Relaxed crystal structures

BaAl2Te2Se2 (Cccm), relaxed in r2SCAN+rVV10:
{"group": "Cccm", "cell": {"a": 6.497, "b": 11.754, "c": 11.789}, "sites": [["Ba", "4a", 0, 0, 0.25], ["Al", "8l", 0.0164, 0.2536, 0], ["Te", "8l", 0.2481, 0.9182, 0], ["Se", "8k", 0.25, 0.25, 0.1581]]}

SrGa2Te2Se2 (Cccm), relaxed in r2SCAN+rVV10:
{"group": "Cccm", "cell": {"a": 6.536, "b": 11.247, "c": 11.407}, "sites": [["Sr", "4a", 0, 0, 0.25], ["Ga", "8l", 0.0121, 0.2629, 0], ["Te", "8k", 0.25, 0.25, 0.3258], ["Se", "8l", 0.228, 0.0843, 0]]}
